Relaxed crystal structures

LiCrSi2O6 (C2/c), relaxed in r2SCAN:
{"group": "C2/c", "cell": {"a": 9.583, "b": 8.593, "c": 5.278, "beta": 110.3}, "sites": [["Li", "4e", 0, 0.2584, 0.25], ["Cr", "4e", 0, 0.9089, 0.25], ["Si", "8f", 0.299, 0.0918, 0.2633], ["O", "8f", 0.116, 0.086, 0.1477], ["O", "8f", 0.3693, 0.2619, 0.3289], ["O", "8f", 0.3574, 1.001, 0.0496]]}

LiCrTi2O6 (R3), relaxed in r2SCAN:
{"group": "R3", "cell": {"a": 5.005, "c": 13.648}, "sites": [["Li", "3a", 0, 0, 0.365], ["Cr", "3a", 0, 0, 0.6573], ["Ti", "3a", 0, 0, 0.1489], ["Ti", "3a", 0, 0, 0.8624], ["O", "9b", 0.3165, -0.002, 0.2485], ["O", "9b", 0.688, 0.9688, 0.7536]]}

LiCrGe2O6 (R3), relaxed in r2SCAN:
{"group": "R3", "cell": {"a": 4.927, "c": 13.131}, "sites": [["Li", "3a", 0, 0, 0.365], ["Cr", "3a", 0, 0, 0.8499], ["Ge", "3a", 0, 0, 0.1523], ["Ge", "3a", 0, 0, 0.6468], ["O", "9b", 0.2968, 0.9771, 0.2469], ["O", "9b", 0.6873, -0.0339, 0.7503]]}

LiAl2RuO6 (R3), relaxed in r2SCAN:
{"group": "R3", "cell": {"a": 4.9, "c": 13.26}, "sites": [["Li", "3a", 0, 0, 0.365], ["Ru", "3a", 0, 0, 0.1552], ["Al", "3a", 0, 0, 0.6469], ["Al", "3a", 0, 0, 0.85], ["O", "9b", 0.3257, 0.9951, 0.2449], ["O", "9b", 0.6944, 0.9719, 0.7496]]}

Li2Mg5Ni3O10 (C2/m), relaxed in r2SCAN:
{"group": "C2/m", "cell": {"a": 5.141, "b": 14.377, "c": 5.119, "beta": 110.5}, "sites": [["Ni", "2a", 0, 0, 0], ["Ni", "4g", 0, 0.3997, 0], ["Mg", "4g", 0, 0.1957, 0], ["Mg", "2d", 0, 0.5, 0.5], ["Mg", "4h", 0, 0.301, 0.5], ["Li", "4h", 0, 0.1005, 0.5], ["O", "4i", 0.7198, 0, 0.2151], ["O", "8j", 0.7333, 0.1974, 0.2391], ["O", "8j", 0.752, 0.4003, 0.2508]]}

Li2Mg5Ni3O10 (P-1), relaxed in r2SCAN:
{"group": "P-1", "cell": {"a": 5.057, "b": 5.047, "c": 7.814, "alpha": 110.62, "beta": 100.94, "gamma": 99.71}, "sites": [["Ni", "1a", 0, 0, 0], ["Li", "2i", 0.4947, 0.7984, 0.0985], ["Ni", "2i", 0.001, 0.6014, 0.1991], ["Mg", "2i", 0.4996, 0.3938, 0.2919], ["Mg", "2i", -0.0018, 0.1966, 0.3977], ["Mg", "1f", 0.5, 0, 0.5], ["O", "2i", 0.2245, 0.3748, 0.0503], ["O", "2i", 0.775, 0.2066, 0.1467], ["O", "2i", 0.2482, -0.0102, 0.2507], ["O", "2i", 0.758, 0.7905, 0.3479], ["O", "2i", 0.2565, 0.6023, 0.4543]]}

Li2Mg5Ni3O10 (P-1), relaxed in r2SCAN:
{"group": "P-1", "cell": {"a": 5.058, "b": 5.089, "c": 7.715, "alpha": 109.51, "beta": 102.68, "gamma": 98.61}, "sites": [["Ni", "1a", 0, 0, 0], ["Li", "2i", 0.5125, 0.8224, 0.0962], ["Mg", "2i", 0.9887, 0.5994, 0.1949], ["Ni", "2i", 0.4985, 0.3997, 0.2936], ["Mg", "2i", 0.9962, 0.1996, 0.397], ["Mg", "1f", 0.5, 0, 0.5], ["O", "2i", 0.2262, 0.3621, 0.049], ["O", "2i", 0.7656, 0.2035, 0.1471], ["O", "2i", 0.2312, -0.001, 0.2326], ["O", "2i", 0.7501, 0.799, 0.3555], ["O", "2i", 0.2555, 0.6048, 0.4517]]}

Li2Mg5Ni3O10 (P-1), relaxed in HSE06:
{"group": "P-1", "cell": {"a": 5.073, "b": 5.09, "c": 7.713, "alpha": 109.48, "beta": 102.81, "gamma": 98.64}, "sites": [["Ni", "1a", 0, 0, 0], ["Li", "2i", 0.5147, 0.8241, 0.0968], ["Mg", "2i", 0.9892, 0.5991, 0.195], ["Ni", "2i", 0.4968, 0.401, 0.2948], ["Mg", "2i", 0.9964, 0.1991, 0.3973], ["Mg", "1f", 0.5, 0, 0.5], ["O", "2i", 0.2238, 0.3588, 0.0475], ["O", "2i", 0.7745, 0.1966, 0.142], ["O", "2i", 0.2292, 0.9991, 0.2307], ["O", "2i", 0.749, 0.7981, 0.3549], ["O", "2i", 0.254, 0.6073, 0.4529]]}

LiCrGe2O6 (C2/c), relaxed in r2SCAN:
{"group": "C2/c", "cell": {"a": 9.564, "b": 8.729, "c": 5.167, "beta": 102.03}, "sites": [["Li", "4e", 0, 0.2689, 0.25], ["Cr", "4e", 0, 0.9079, 0.25], ["Ge", "8f", 0.3016, 0.0947, 0.212], ["O", "8f", 0.1126, 0.0823, 0.1232], ["O", "8f", 0.3794, 0.2564, 0.3697], ["O", "8f", 0.3615, 0.0663, -0.0863]]}

Li2FeSi5O12 (C2), relaxed in r2SCAN:
{"group": "C2", "cell": {"a": 9.316, "b": 8.554, "c": 5.285, "beta": 110.08}, "sites": [["Li", "2a", 0, 0.265, 0], ["Li", "2b", 0, 0.753, 0.5], ["Fe", "2a", 0, 0.9024, 0], ["Si", "2b", 0, 0.0954, 0.5], ["Si", "4c", 0.2988, 0.0855, 0.0028], ["Si", "4c", 0.7021, 0.905, 0.4887], ["O", "4c", 0.1105, 0.0923, 0.8523], ["O", "4c", 0.887, 0.9318, 0.5734], ["O", "4c", 0.3706, 0.2504, 0.1052], ["O", "4c", 0.6263, 0.7317, 0.4276], ["O", "4c", 0.3682, 1.0002, 0.793], ["O", "4c", 0.6538, -0.0247, 0.73]]}

Li2Mg5Ni3O10 (P1), relaxed in r2SCAN:
{"group": "P1", "cell": {"a": 5.045, "b": 5.055, "c": 7.811, "alpha": 95.07, "beta": 70.16, "gamma": 108.74}, "sites": [["Mg", "1a", 0, 0, 0], ["Ni", "1a", 0.597, 0.9988, 0.8025], ["Ni", "1a", 0.4007, 0.0019, 0.2022], ["Li", "1a", 0.8932, 0.4975, 0.2051], ["Li", "1a", 0.1063, 0.5051, 0.7981], ["Ni", "1a", 0.3024, 0.5008, 0.4029], ["Mg", "1a", 0.6981, 0.5018, 0.6014], ["Mg", "1a", 0.2019, 0.0012, 0.6032], ["Mg", "1a", 0.7979, 0.0024, 0.3997], ["Mg", "1a", 0.4985, 0.5003, 0.0031], ["O", "1a", 0.7281, 0.2354, 0.0159], ["O", "1a", 0.2684, 0.7642, 0.9902], ["O", "1a", 0.4508, 0.7476, 0.5967], ["O", "1a", 0.5489, 0.2559, 0.4061], ["O", "1a", 0.0675, 0.7631, 0.394], ["O", "1a", 0.9327, 0.239, 0.6089], ["O", "1a", 0.3643, 0.2345, 0.8034], ["O", "1a", 0.633, 0.7681, 0.2014], ["O", "1a", 0.167, 0.2335, 0.2034], ["O", "1a", 0.8334, 0.7653, 0.8006]]}
